Relaxed structures from a DFT study of interstitial C near the interface of SiO2 on the polar faces of 4H-SiC

They can include metastable forms and reference structures, such as a clean host or a free molecule. Learned potentials proposed many of the starting structures, and made any amorphous part.

A periodic cell (C92H8O63Si120, charge -2), relaxed in r2SCAN:
283
Lattice="11.0972 0 0 -0.4268 11.089 0 -0.8096 0.6209 25.9901" pbc="T T T"
C 4.061 4.617 0.48
C 4.932 1.62 0.624
C 3.17 7.608 0.605
C 10.85 0.093 0.743
C 7.963 1.022 0.71
C 1.885 2.364 0.736
C 7.04 3.867 0.741
C 0.97 5.282 0.7
C 6.159 6.845 0.673
C 8.277 9.008 0.679
C 2.317 10.543 0.737
C 10.015 3.033 0.762
C 9.183 6.047 0.793
C 0.183 8.271 0.782
C 5.303 9.799 0.757
Si 2.748 5.833 1.148
Si 3.624 2.881 1.219
Si 6.6 2.156 1.328
Si 5.746 5.105 1.266
Si 7.855 7.301 1.336
Si 4.878 8.068 1.317
Si 1.895 8.8 1.33
Si 7.034 10.305 1.253
Si 4.035 11.026 1.345
Si 1.459 0.644 1.365
Si 0.605 3.561 1.369
Si 8.738 4.298 1.375
Si -0.225 6.566 1.419
Si 9.983 9.481 1.365
Si 9.632 1.347 1.48
C 3.618 2.88 3.136
C 5.737 5.08 3.149
C 2.74 5.819 3.081
C 1.467 0.651 3.237
C 6.599 2.131 3.208
C 0.615 3.59 3.239
C 8.736 4.337 3.242
C 7.878 7.299 3.208
C 4.878 8.048 3.19
C 1.905 8.789 3.21
C 9.999 9.504 3.238
C 7.037 10.298 3.161
C 4.036 11.022 3.215
C 9.602 1.371 3.31
C -0.221 6.554 3.267
Si 6.173 0.412 3.846
Si 3.183 1.162 3.845
Si 5.31 3.361 3.823
Si 2.337 4.107 3.808
Si 7.436 5.576 3.84
Si 4.443 6.293 3.773
Si 1.5 7.054 3.84
Si 6.598 8.557 3.814
Si 0.21 1.877 3.911
Si 8.299 2.616 3.882
Si 10.445 4.828 3.883
Si 9.583 7.787 3.879
Si 3.608 9.294 3.853
Si 0.618 10.01 3.873
Si 8.726 10.734 3.889
C 4.44 6.26 5.629
C 6.176 0.406 5.73
C 3.181 1.16 5.736
C 5.312 3.343 5.712
C 2.332 4.106 5.708
C 7.439 5.579 5.725
C 1.497 7.06 5.728
C 6.597 8.559 5.693
C 3.618 9.296 5.738
C 0.201 1.881 5.779
C 8.299 2.62 5.758
C 10.443 4.838 5.756
C 9.586 7.794 5.753
C 0.621 10.017 5.757
C 8.723 10.743 5.763
Si 5.723 5.07 6.341
Si 4.878 7.975 6.264
Si 1.485 0.652 6.405
Si 9.583 1.383 6.385
Si 6.588 2.119 6.379
Si 3.605 2.883 6.377
Si 0.638 3.613 6.379
Si 8.726 4.353 6.373
Si 2.76 5.824 6.384
Si -0.212 6.571 6.371
Si 7.856 7.321 6.352
Si 1.919 8.786 6.386
Si 10.009 9.52 6.4
Si 7.008 10.268 6.394
Si 4.047 11.027 6.388
C 4.822 7.569 7.987
C 8.737 4.356 8.246
C 5.746 4.979 8.21
C -0.217 6.579 8.243
C 7.857 7.333 8.217
C 1.491 0.659 8.291
C 9.602 1.403 8.253
C 6.602 2.107 8.262
C 3.59 2.919 8.271
C 0.628 3.61 8.252
C 2.694 5.798 8.271
C 1.909 8.805 8.251
C 9.999 9.532 8.281
C 7.055 10.34 8.272
C 4.025 11.161 8.259
Si 7.008 3.817 8.841
Si 9.158 6.125 8.828
Si 6.175 6.699 8.81
Si 7.918 0.939 8.923
Si 4.866 1.733 8.938
Si 1.905 2.398 8.922
Si 10.044 3.11 8.854
Si 4.012 4.625 8.908
Si 1.036 5.324 8.914
Si 3.185 7.558 8.895
Si 0.206 8.306 8.896
Si 8.262 9.05 8.916
Si 2.382 10.514 8.922
Si -0.652 11.262 8.909
C 4.809 8.552 9.085
Si 5.367 10.153 9.072
C 10.054 3.111 10.717
C 6.989 3.853 10.694
C 9.159 6.136 10.677
C 6.19 6.777 10.723
C 7.91 0.957 10.842
C 1.906 2.418 10.834
C 4.027 4.631 10.828
C 1.037 5.338 10.827
C 3.107 7.516 10.829
C 0.187 8.312 10.791
C 8.275 9.065 10.815
C 2.351 10.533 10.82
C -0.662 11.284 10.805
C 4.869 1.711 10.879
Si 4.893 8.16 10.902
C 5.36 10.02 10.97
Si 8.73 4.372 11.109
Si 1.484 0.679 11.418
Si 5.764 5.108 11.399
Si -0.258 6.573 11.396
Si 7.851 7.308 11.388
Si 1.909 8.792 11.427
Si 10.006 9.55 11.402
Si 9.602 1.448 11.463
Si 6.61 2.183 11.459
Si 3.595 2.939 11.507
Si 0.602 3.632 11.463
Si 2.75 5.851 11.485
Si 7.051 10.337 11.526
Si 4.015 11.076 11.559
C 8.739 4.358 12.835
C 1.478 0.697 13.287
C 5.81 5.102 13.29
C -0.285 6.553 13.304
C 7.891 7.293 13.299
C 1.885 8.814 13.311
C 10.02 9.578 13.279
C 9.591 1.475 13.449
C 6.62 2.196 13.398
C 0.567 3.644 13.427
C 2.781 5.87 13.391
C 7.05 10.313 13.405
C 3.577 2.946 13.479
C 4.926 8.095 13.539
C 4.003 11.026 13.467
Si 7.629 5.463 13.802
Si 8.355 2.9 13.89
Si 10.196 4.816 13.858
Si 4.562 6.363 13.938
Si 1.425 7.091 13.905
Si 9.591 7.83 13.851
Si 0.628 10.056 13.896
Si 6.17 0.449 13.99
Si 3.159 1.18 14
Si 0.225 1.895 14.006
Si 5.345 3.435 13.97
Si 6.629 8.543 14.003
Si 8.747 10.801 13.97
Si 2.251 4.219 14.059
Si 3.582 9.219 14.056
C 8.719 4.427 15.158
H 1.248 7.154 15.354
O 9.571 7.962 15.492
O 6.06 0.468 15.614
O 2.934 1.091 15.639
O 5.505 3.598 15.618
O 4.754 6.123 15.588
O 7.035 8.592 15.647
O 0.666 10.234 15.551
O 8.797 10.55 15.611
O 0.405 1.675 15.681
O 1.989 4.474 15.691
O 3.246 9.01 15.699
Si 8.53 9.031 16.146
Si 1.517 0.565 16.236
H 8.701 4.468 16.245
Si 5.17 4.886 16.534
H 10.38 1.735 17.073
Si 2.403 5.134 17.111
O 2.445 6.749 17.135
Si 3.056 8.261 17.119
Si 6.213 0.782 17.163
O 7.434 1.824 17.344
O 3.873 4.547 17.455
O 6.266 5.248 17.675
O 8.803 8.978 17.724
O 4.878 1.489 17.776
O 4.53 8.205 17.786
O 1.215 11.502 17.844
O 6.074 10.448 17.903
O 10.014 1.556 17.954
O 2.068 9.081 18.124
O 1.491 4.588 18.344
Si 8.607 2.173 18.391
O 8.728 3.791 18.554
Si 5.57 9.087 18.627
O 8.946 6.501 18.724
Si 8.391 8.013 18.941
O 6.779 8.091 19.032
Si 1.465 10.327 18.953
Si 4.539 2.229 19.176
O 2.969 2.591 19.315
Si 5.863 5.047 19.265
O 5.455 3.502 19.488
Si 8.686 5.099 19.505
Si 1.866 3.708 19.659
H 4.825 5.963 19.729
O 0.049 10.036 19.671
O 8.165 1.459 19.782
O 4.843 9.552 19.987
O 0.503 3.016 20.206
O 7.209 5.25 20.151
O 2.491 10.673 20.189
O 4.956 1.164 20.314
O 9.023 8.607 20.297
O 9.78 4.896 20.675
Si 4.047 10.761 20.677
Si 10.077 9.705 20.83
O 2.425 4.653 20.887
Si 8.662 1.179 21.284
Si -0.535 3.623 21.305
O 9.251 11.004 21.335
O 9.503 2.495 21.737
O 1.041 6.705 21.746
O -0.244 9.031 22.085
O 7.34 0.938 22.207
Si 1.643 5.257 22.177
O 4.515 10.656 22.228
O 0.4 4.231 22.506
Si 0.182 7.638 22.755
Si 5.617 11.518 23.064
O 9.953 6.791 23.188
O 2.528 5.524 23.503
O 5.218 1.568 23.824
O 1.133 7.908 24.041
O 8.834 4.441 24.073
O 4.083 3.688 24.19
O 3.932 8.163 24.246
O 2.619 1.564 24.344
O 9.776 2.018 24.301
O 5.08 5.975 24.286
O 6.671 8.238 24.251
O 2.385 10.1 24.312
O 8.706 10.364 24.311
O 6.162 10.644 24.294
O -0.001 11.218 24.313
Si 9.582 5.861 24.454
Si 3.676 5.166 24.596
Si 4.065 2.196 24.739
Si 5.32 7.498 24.802
Si 2.44 8.546 24.756
Si 7.316 9.657 24.823
Si 1.498 11.301 24.89
Si 9.634 11.609 24.875
Si 8.804 3.106 25.03
O 7.454 2.122 25.298
O -0.101 5.65 25.259
O 8.534 6.741 25.331
H 0.991 2.997 25.631
H 6.273 4.469 25.638
H -0.648 8.847 25.677
H 4.46 10.432 25.655

A periodic cell (C92H8O63Si120, charge -2), relaxed in r2SCAN:
283
Lattice="11.0972 0 0 -0.4268 11.089 0 -0.8096 0.6209 25.9901" pbc="T T T"
C 4.058 4.623 0.488
C 4.926 1.621 0.626
C 3.164 7.609 0.604
C 10.843 0.096 0.743
C 7.955 1.027 0.718
C 1.88 2.368 0.737
C 0.966 5.287 0.711
C 6.156 6.846 0.674
C 8.268 9.013 0.682
C 2.31 10.545 0.733
C 10.009 3.038 0.766
C 7.029 3.876 0.756
C 9.175 6.051 0.796
C 0.169 8.271 0.771
C 5.297 9.801 0.758
Si 3.62 2.886 1.221
Si 2.748 5.838 1.161
Si 6.591 2.162 1.334
Si 5.736 5.116 1.284
Si 7.847 7.307 1.342
Si 4.875 8.067 1.312
Si 1.88 8.8 1.316
Si 7.025 10.306 1.262
Si 4.027 11.027 1.347
Si 1.453 0.647 1.364
Si 0.601 3.564 1.373
Si 8.731 4.303 1.381
Si -0.235 6.57 1.42
Si 9.975 9.484 1.365
Si 9.626 1.35 1.482
C 3.616 2.888 3.136
C 2.745 5.827 3.104
C 1.46 0.654 3.235
C 6.589 2.139 3.212
C 0.614 3.594 3.243
C 8.73 4.342 3.246
C 5.726 5.098 3.176
C 7.868 7.306 3.219
C 4.877 8.047 3.18
C 1.885 8.783 3.189
C 9.991 9.507 3.24
C 7.027 10.298 3.173
C 4.025 11.016 3.217
C 9.596 1.374 3.31
C -0.234 6.556 3.267
Si 3.176 1.171 3.839
Si 5.305 3.374 3.833
Si 2.336 4.11 3.815
Si 4.444 6.324 3.817
Si 1.485 7.053 3.835
Si 6.58 8.557 3.832
Si 3.59 9.265 3.823
Si 6.165 0.419 3.852
Si 0.204 1.88 3.914
Si 8.293 2.619 3.883
Si 10.44 4.828 3.884
Si 7.433 5.582 3.852
Si 9.574 7.791 3.883
Si 0.613 10.011 3.868
Si 8.719 10.739 3.893
C 6.16 0.416 5.733
C 3.18 1.173 5.723
C 5.313 3.377 5.723
C 2.341 4.11 5.719
C 7.441 5.587 5.738
C 4.451 6.322 5.712
C 1.477 7.045 5.719
C 6.578 8.555 5.725
C 3.58 9.232 5.674
C 0.195 1.884 5.78
C 8.296 2.623 5.753
C 10.441 4.832 5.755
C 9.578 7.796 5.76
C 0.616 10.017 5.756
C 8.715 10.746 5.764
Si 4.005 10.95 6.301
Si 1.489 0.659 6.398
Si 9.572 1.386 6.392
Si 6.578 2.143 6.38
Si 3.623 2.884 6.389
Si 0.642 3.612 6.384
Si 8.73 4.352 6.373
Si 5.727 5.101 6.368
Si 2.756 5.832 6.377
Si -0.225 6.561 6.37
Si 7.855 7.323 6.37
Si 4.872 8.048 6.383
Si 1.892 8.766 6.378
Si 10.004 9.526 6.399
Si 6.996 10.273 6.397
C 3.863 10.577 8.031
C 6.648 2.231 8.236
C 8.764 4.379 8.244
C 5.743 5.106 8.249
C -0.232 6.556 8.241
C 7.863 7.332 8.242
C 1.481 0.672 8.276
C 9.563 1.39 8.261
C 3.621 2.962 8.276
C 0.659 3.613 8.259
C 2.745 5.855 8.27
C 4.902 7.992 8.267
C 1.821 8.705 8.254
C 10 9.533 8.278
C 7.001 10.287 8.266
Si 7.05 3.906 8.844
Si 9.165 6.117 8.834
Si 7.824 0.928 8.926
Si 1.952 2.39 8.937
Si 10.049 3.103 8.854
Si 4.025 4.661 8.921
Si 1.052 5.339 8.91
Si 6.164 6.815 8.9
Si 3.182 7.569 8.913
Si 0.163 8.263 8.903
Si 8.279 9.059 8.901
Si 5.292 9.779 8.921
Si 2.262 10.424 8.854
Si -0.666 11.272 8.908
Si 5.005 2.001 9.11
C 4.738 0.329 9.161
C 10.058 3.101 10.719
C 7.027 3.885 10.704
C 9.172 6.131 10.686
C 7.858 0.935 10.844
C 1.934 2.416 10.848
C 4.033 4.662 10.839
C 1.053 5.346 10.825
C 6.176 6.821 10.801
C 3.187 7.58 10.831
C 0.187 8.289 10.796
C 8.303 9.054 10.798
C 5.349 9.693 10.847
C 2.265 10.489 10.759
C -0.67 11.284 10.801
C 4.942 1.885 11.033
Si 4.061 11.088 11.004
Si 8.756 4.374 11.128
Si 1.491 0.666 11.406
Si 5.782 5.102 11.408
Si -0.252 6.569 11.407
Si 7.883 7.311 11.395
Si 1.896 8.811 11.43
Si 10.017 9.548 11.397
Si 7 10.27 11.447
Si 9.581 1.426 11.452
Si 6.651 2.225 11.536
Si 0.617 3.621 11.461
Si 2.761 5.874 11.467
Si 4.905 8.049 11.496
Si 3.602 2.976 11.581
C 8.755 4.346 12.855
C 1.488 0.684 13.273
C 5.821 5.087 13.303
C -0.275 6.545 13.315
C 7.907 7.282 13.3
C 1.881 8.806 13.308
C 10.021 9.569 13.275
C 7.024 10.284 13.342
C 9.594 1.46 13.44
C 0.573 3.635 13.425
C 2.779 5.871 13.385
C 4.917 8.051 13.441
C 4.025 10.995 13.435
C 6.658 2.193 13.46
C 3.574 2.952 13.529
Si 7.648 5.45 13.818
Si 8.377 2.888 13.925
Si 10.212 4.808 13.872
Si 4.55 6.309 13.947
Si 1.429 7.094 13.915
Si 9.603 7.827 13.856
Si 0.628 10.056 13.889
Si 8.727 10.787 13.934
Si 6.143 0.42 13.965
Si 3.195 1.134 13.966
Si 0.235 1.876 13.99
Si 5.357 3.417 13.998
Si 6.658 8.537 13.972
Si 3.571 9.272 14.02
Si 2.247 4.207 14.073
C 8.751 4.431 15.179
H 1.256 7.157 15.364
O 9.546 7.958 15.496
O 0.671 10.222 15.546
O 6.111 0.42 15.606
O 2.945 1.065 15.617
O 5.522 3.631 15.642
O 4.767 6.162 15.59
O 6.992 8.57 15.618
O 8.742 10.533 15.578
O 0.409 1.665 15.666
O 1.97 4.503 15.696
O 3.315 8.94 15.658
Si 8.49 9.021 16.131
Si 1.529 0.561 16.218
H 8.736 4.483 16.264
Si 5.175 4.918 16.547
Si 6.225 0.758 17.148
H 10.388 1.732 17.069
Si 2.392 5.146 17.121
O 2.437 6.759 17.149
Si 3.077 8.257 17.105
O 7.436 1.812 17.343
O 3.871 4.573 17.45
O 6.262 5.295 17.688
O 8.751 8.971 17.709
O 1.637 0.428 17.832
O 4.884 1.468 17.753
O 4.54 8.191 17.794
O 10.018 1.554 17.949
O 6.079 10.433 17.916
O 2.097 9.115 18.083
Si 8.609 2.167 18.386
O 1.492 4.589 18.355
O 8.724 3.787 18.544
Si 5.569 9.078 18.644
O 8.942 6.495 18.72
Si 8.381 8.005 18.939
Si 1.475 10.34 18.932
Si 4.554 2.219 19.149
O 6.771 8.078 19.063
O 2.988 2.596 19.3
Si 5.871 5.047 19.275
O 5.478 3.491 19.446
Si 8.693 5.091 19.501
Si 1.879 3.702 19.662
O 0.062 10.025 19.652
O 8.171 1.457 19.779
H 4.826 5.94 19.766
O 4.833 9.543 19.997
O 0.521 3.001 20.211
O 7.22 5.238 20.16
O 2.493 10.687 20.175
O 4.971 1.162 20.294
O 9.036 8.606 20.28
O 9.796 4.884 20.661
Si 4.047 10.768 20.671
Si 10.089 9.702 20.815
O 2.434 4.644 20.894
Si 8.669 1.173 21.28
Si -0.524 3.612 21.302
O 9.261 10.999 21.322
O 9.512 2.488 21.735
O 1.041 6.696 21.743
O -0.236 9.026 22.071
O 7.346 0.933 22.205
Si 1.647 5.251 22.179
O 4.508 10.674 22.225
O 0.404 4.224 22.506
Si 0.183 7.634 22.749
Si 5.617 11.525 23.063
O 9.953 6.792 23.19
O 2.525 5.526 23.508
O 5.222 1.579 23.822
O 1.134 7.907 24.034
O 8.833 4.445 24.078
O 4.077 3.691 24.198
O 3.93 8.165 24.247
O 2.621 1.562 24.34
O 9.766 2.021 24.303
O 5.077 5.976 24.288
O 6.667 8.242 24.252
O 2.378 10.099 24.311
O 8.7 10.367 24.313
O 6.156 10.648 24.293
O -0.007 11.226 24.311
Si 9.581 5.866 24.459
Si 3.673 5.17 24.603
Si 4.065 2.198 24.74
Si 5.318 7.499 24.804
Si 2.437 8.546 24.754
Si 7.309 9.662 24.826
Si 1.493 11.303 24.888
Si 9.628 11.613 24.876
Si 8.797 3.11 25.035
O 7.445 2.127 25.305
O -0.102 5.662 25.267
O 8.526 6.743 25.333
H 0.987 3.002 25.633
H 6.254 4.487 25.652
H -0.675 8.843 25.667
H 4.458 10.436 25.657

A periodic cell (C92H8O63Si120, charge -1, net moment 1 μB), relaxed in r2SCAN:
283
Lattice="11.0972 0 0 -0.4268 11.089 0 -0.8096 0.6209 25.9901" pbc="T T T"
C 4.072 4.623 0.49
C 4.939 1.625 0.625
C 3.182 7.61 0.602
C 10.86 0.098 0.743
C 7.973 1.027 0.708
C 1.895 2.37 0.743
C 7.048 3.88 0.747
C 0.983 5.288 0.712
C 6.174 6.846 0.67
C 8.291 9.008 0.673
C 2.326 10.547 0.734
C 10.025 3.04 0.766
C 9.195 6.051 0.799
C 0.19 8.271 0.772
C 5.314 9.802 0.755
Si 3.634 2.886 1.222
Si 2.764 5.841 1.157
Si 7.049 10.303 1.24
Si 6.609 2.167 1.316
Si 5.753 5.115 1.275
Si 7.867 7.305 1.334
Si 4.894 8.067 1.302
Si 1.9 8.802 1.312
Si 4.043 11.03 1.339
Si 1.469 0.649 1.363
Si 0.616 3.567 1.372
Si 8.749 4.304 1.377
Si -0.214 6.572 1.422
Si 9.995 9.483 1.357
Si 9.642 1.353 1.477
C 3.627 2.887 3.147
C 2.758 5.831 3.108
C 1.477 0.658 3.242
C 6.607 2.146 3.195
C 0.626 3.599 3.247
C 8.745 4.343 3.248
C 5.741 5.094 3.173
C 7.888 7.304 3.215
C 4.898 8.045 3.176
C 1.907 8.789 3.192
C 10.015 9.506 3.236
C 7.058 10.291 3.15
C 4.048 11.019 3.215
C 9.611 1.378 3.311
C -0.212 6.559 3.273
Si 6.207 0.419 3.806
Si 3.193 1.167 3.845
Si 5.319 3.369 3.827
Si 2.346 4.116 3.815
Si 7.447 5.58 3.844
Si 4.46 6.32 3.804
Si 1.505 7.064 3.841
Si 6.604 8.556 3.815
Si 3.615 9.267 3.808
Si 0.217 1.886 3.912
Si 8.303 2.62 3.88
Si 10.453 4.833 3.885
Si 9.593 7.793 3.878
Si 0.633 10.014 3.865
Si 8.745 10.738 3.879
C 6.229 0.405 5.667
C 5.317 3.362 5.727
C 2.343 4.119 5.724
C 7.447 5.583 5.734
C 4.463 6.312 5.704
C 1.5 7.075 5.739
C 6.604 8.549 5.716
C 3.619 9.239 5.668
C 3.2 1.155 5.757
C 0.204 1.894 5.784
C 8.292 2.621 5.762
C 10.446 4.844 5.762
C 9.595 7.801 5.759
C 0.638 10.024 5.758
C 8.752 10.744 5.755
Si 4.095 10.962 6.226
Si 4.898 8.029 6.348
Si 1.483 0.662 6.407
Si 9.577 1.39 6.385
Si 6.573 2.111 6.377
Si 3.618 2.89 6.391
Si 0.641 3.625 6.385
Si 8.729 4.349 6.371
Si 5.736 5.087 6.358
Si 2.766 5.844 6.379
Si -0.207 6.575 6.371
Si 7.876 7.314 6.36
Si 1.932 8.808 6.386
Si 10.032 9.525 6.396
Si 7.048 10.264 6.374
C 4.372 10.679 7.955
C 8.726 4.351 8.246
C 5.734 5.074 8.242
C -0.206 6.589 8.246
C 7.881 7.314 8.235
C 4.926 7.945 8.24
C 1.385 0.711 8.284
C 9.531 1.402 8.257
C 6.532 2.103 8.27
C 3.569 2.985 8.276
C 0.628 3.642 8.264
C 2.745 5.889 8.278
C 1.934 8.848 8.287
C 10.048 9.53 8.281
C 7.126 10.245 8.263
Si 6.994 3.834 8.848
Si 9.171 6.105 8.834
Si 7.839 0.904 8.93
Si 1.893 2.419 8.941
Si 10.026 3.108 8.859
Si 4.011 4.668 8.925
Si 1.05 5.358 8.919
Si 6.19 6.77 8.893
Si 3.201 7.6 8.931
Si 0.223 8.304 8.913
Si 8.356 9.023 8.908
Si 5.482 9.61 8.861
Si 10.377 11.286 8.917
C 4.175 0.229 9.076
Si 4.821 1.878 9.093
Si 2.124 10.581 9.06
C 10.037 3.102 10.724
C 6.988 3.86 10.702
C 9.158 6.119 10.684
C 7.844 0.932 10.844
C 4.016 4.654 10.839
C 1.042 5.354 10.832
C 6.166 6.82 10.79
C 3.179 7.599 10.841
C 0.178 8.288 10.806
C 8.303 9.043 10.802
C 5.355 9.735 10.763
C -0.715 11.292 10.814
C 1.896 2.418 10.859
C 2.158 10.501 10.92
C 4.888 1.815 10.988
Si 8.725 4.364 11.125
Si 3.99 11.038 11.073
Si 5.761 5.097 11.406
Si -0.27 6.566 11.414
Si 7.876 7.302 11.398
Si 10.006 9.549 11.414
Si 7.008 10.274 11.444
Si 1.411 0.695 11.479
Si 9.552 1.436 11.472
Si 6.604 2.2 11.518
Si 0.591 3.632 11.476
Si 2.75 5.877 11.476
Si 4.902 8.07 11.47
Si 1.857 8.796 11.49
Si 3.575 2.959 11.571
C 8.725 4.345 12.851
C 1.44 0.701 13.323
C 5.799 5.087 13.292
C -0.3 6.543 13.319
C 7.888 7.279 13.297
C 10.002 9.57 13.287
C 7.005 10.283 13.332
C 6.618 2.188 13.437
C 0.546 3.642 13.439
C 2.763 5.873 13.388
C 4.907 8.064 13.412
C 1.852 8.791 13.354
C 4.001 10.986 13.383
C 9.565 1.467 13.459
C 3.554 2.946 13.517
Si 7.621 5.449 13.818
Si 8.34 2.89 13.922
Si 10.179 4.809 13.876
Si 4.537 6.315 13.938
Si 1.402 7.078 13.943
Si 9.581 7.825 13.863
Si 0.6 10.057 13.924
Si 8.705 10.789 13.943
Si 6.118 0.419 13.954
Si 3.167 1.134 13.965
Si 0.203 1.893 14.036
Si 5.332 3.419 13.994
Si 6.644 8.537 13.969
Si 3.553 9.262 14.026
Si 2.229 4.208 14.078
C 8.71 4.43 15.176
H 1.221 7.114 15.39
O 9.523 7.956 15.498
O 6.065 0.419 15.589
O 2.945 1.042 15.613
O 5.504 3.641 15.63
O 4.773 6.18 15.574
O 6.972 8.568 15.61
O 0.644 10.231 15.576
O 8.712 10.531 15.58
O 0.406 1.687 15.704
O 1.969 4.502 15.698
O 3.33 8.947 15.661
Si 8.467 9.018 16.14
Si 1.524 0.569 16.241
H 8.691 4.481 16.261
Si 5.173 4.934 16.54
Si 6.217 0.747 17.139
H 10.4 1.741 17.11
Si 2.389 5.153 17.124
O 2.435 6.767 17.137
Si 3.082 8.262 17.113
O 7.437 1.793 17.319
O 3.871 4.589 17.44
O 6.265 5.306 17.674
O 8.738 8.97 17.712
O 1.648 0.442 17.848
O 4.882 1.453 17.754
O 4.543 8.183 17.798
O 6.083 10.416 17.888
O 10.005 1.534 17.972
O 2.104 9.128 18.079
Si 8.593 2.159 18.384
O 1.494 4.595 18.357
O 8.713 3.781 18.525
Si 5.574 9.074 18.644
O 8.943 6.489 18.706
Si 8.382 7.996 18.943
Si 1.481 10.344 18.944
Si 4.559 2.218 19.146
O 6.772 8.073 19.07
O 2.996 2.605 19.29
Si 5.877 5.047 19.265
O 5.492 3.488 19.418
Si 8.695 5.083 19.487
O 0.065 10.022 19.649
Si 1.886 3.704 19.664
O 8.143 1.461 19.779
H 4.827 5.934 19.757
O 4.842 9.558 19.99
O 7.225 5.237 20.149
O 0.531 2.996 20.209
O 2.497 10.685 20.186
O 4.97 1.171 20.302
O 9.047 8.592 20.279
O 9.801 4.875 20.643
Si 4.053 10.774 20.676
Si 10.091 9.7 20.811
O 2.441 4.646 20.894
Si 8.665 1.173 21.273
Si -0.519 3.608 21.294
O 9.253 10.995 21.305
O 9.516 2.483 21.725
O 1.053 6.702 21.742
O -0.23 9.033 22.071
O 7.352 0.933 22.211
Si 1.65 5.253 22.177
O 4.516 10.672 22.228
O 0.404 4.228 22.499
Si 0.196 7.642 22.746
Si 5.627 11.521 23.066
O 9.968 6.798 23.192
O 2.528 5.522 23.511
O 5.234 1.571 23.835
O 1.148 7.916 24.032
O 8.849 4.451 24.08
O 4.094 3.693 24.197
O 3.948 8.169 24.246
O 6.688 8.235 24.246
O 2.627 1.57 24.342
O 9.792 2.027 24.303
O 5.086 5.976 24.286
O 2.401 10.105 24.315
O 8.716 10.372 24.308
O 6.168 10.64 24.294
O 0.009 11.22 24.312
Si 9.6 5.87 24.458
Si 3.682 5.17 24.597
Si 4.074 2.2 24.737
Si 2.454 8.549 24.748
Si 5.335 7.498 24.796
Si 7.328 9.656 24.814
Si 1.508 11.306 24.885
Si 9.645 11.616 24.87
Si 8.818 3.114 25.029
O 7.468 2.127 25.3
O -0.084 5.661 25.27
O 8.55 6.747 25.338
H 1.003 3.005 25.638
H 6.277 4.501 25.642
H -0.651 8.839 25.668
H 4.469 10.437 25.653
